Relaxed structures from a DFT study of the aqueous cleavage of the Si-O bond of SiF3-OPO(OH)2 (a cluster model of phosphosilicate glass) by HF with H3O⁺; 3 further explicit waters, its parts already together

They can include metastable forms and fragments. Learned potentials proposed many of the starting structures.

The reactants' complex (4 F, 12 H, 8 O, 1 P and 1 Si atoms, charge +1, singlet), relaxed in B3LYP-D4 in a continuum of water:
26
pbc="F F F"
O 1.342 -0.91 1.543
P 1.98 0.006 0.57
O 3.537 -0.054 0.727
O 1.587 1.495 0.612
O 1.662 -0.456 -0.926
Si 1.651 -1.703 -1.935
F 0.874 -1.322 -3.25
F 1.041 -3.008 -1.297
F 3.133 -2.057 -2.359
F -1.348 -1.324 -1.31
O -1.133 -1.517 1.209
O -0.869 2.122 0.466
O -1.426 0.958 -1.884
O -2.339 0.58 2.175
H 4.064 0.542 0.164
H 0.583 1.748 0.574
H -1.38 -0.257 -1.596
H -1.224 1.472 -1.052
H -1.254 -1.47 0.204
H -0.147 -1.32 1.383
H -1.429 1.654 1.138
H -1.035 3.072 0.576
H -0.719 1.171 -2.516
H -3.302 0.613 2.046
H -1.653 -0.742 1.61
H -2.199 0.705 3.128

The products' complex (4 F, 12 H, 8 O, 1 P and 1 Si atoms, charge +1, singlet), relaxed in B3LYP-D4 in a continuum of water:
26
pbc="F F F"
O -0.154 2.626 2.861
P -0.17 1.69 1.598
O 1.084 2.098 0.759
O -1.473 2.202 0.915
O -0.194 0.227 1.917
Si -0.849 -2.37 -1.001
F -2.397 -1.992 -1.452
F 0.773 -2.607 -0.547
F -1.328 -2.835 0.474
F -0.71 -3.505 -2.142
O -2.031 1.221 -1.484
O -0.412 -0.743 -1.332
O 1.887 0.342 -1.037
O 1.582 -1.431 1.692
H 1.421 1.429 0.087
H -1.697 1.829 0.01
H 0.549 2.44 3.51
H 2.455 -1.007 1.595
H -1.099 0.009 -1.466
H -2.967 0.979 -1.6
H 0.534 -0.364 -1.226
H 0.818 -0.654 1.799
H -1.827 1.848 -2.199
H 2.221 0.746 -1.856
H 1.393 -1.923 0.851
H 2.59 -0.256 -0.727

An intermediate (4 F, 12 H, 8 O, 1 P and 1 Si atoms, charge +1, singlet), relaxed in B3LYP-D4 in a continuum of water:
26
pbc="F F F"
O -1.894 -2.135 -0.015
P -0.713 -1.267 -0.308
O -0.495 -1.252 -1.849
O 0.543 -1.832 0.425
O -0.875 0.221 0.122
Si -0.937 1.321 1.379
F -0.137 2.459 0.393
F 0.289 1.396 2.434
F -2.205 2.322 1.473
F -1.732 0.226 2.404
O 1.208 0.417 -2.977
O -3.498 -1.606 1.741
O 2.021 1.674 -0.866
O 2.709 -0.332 0.618
H 0.178 -0.619 -2.25
H 1.378 -1.27 0.462
H 1.931 -0.034 -3.447
H 3.526 -0.777 0.334
H -2.828 -1.888 0.919
H 0.765 0.969 -3.644
H -4.339 -1.274 1.373
H -3.031 -0.836 2.156
H 1.716 1.236 -1.735
H 1.211 2.048 -0.421
H 2.853 -0.084 1.548
H 2.355 0.917 -0.269

An intermediate (4 F, 12 H, 8 O, 1 P and 1 Si atoms, charge +1, singlet), relaxed in B3LYP-D4 in a continuum of water:
26
pbc="F F F"
O -0.233 -2.105 -1.372
P -0.154 -1.713 0.12
O 1.279 -1.866 0.693
O -1.025 -2.827 0.781
O -0.674 -0.306 0.309
Si -1.131 0.94 1.512
F -0.76 2.077 0.297
F 0.409 1.063 2.155
F -1.79 2.136 2.456
F -1.579 -0.258 2.583
O 0.553 -0.255 -3.024
O -2.871 0.81 0.694
O 1.251 1.572 -1.29
O 2.548 0.396 0.628
H 1.871 -1.041 0.655
H -1.054 -2.839 1.756
H 1.287 -0.532 -3.6
H 3.499 0.491 0.798
H 0.069 -1.409 -2.047
H -0.154 0.043 -3.623
H -3.084 -0.031 0.252
H -3.627 1.034 1.267
H 0.986 0.884 -1.988
H 0.433 1.801 -0.761
H 2.071 0.814 1.376
H 1.878 1.12 -0.628
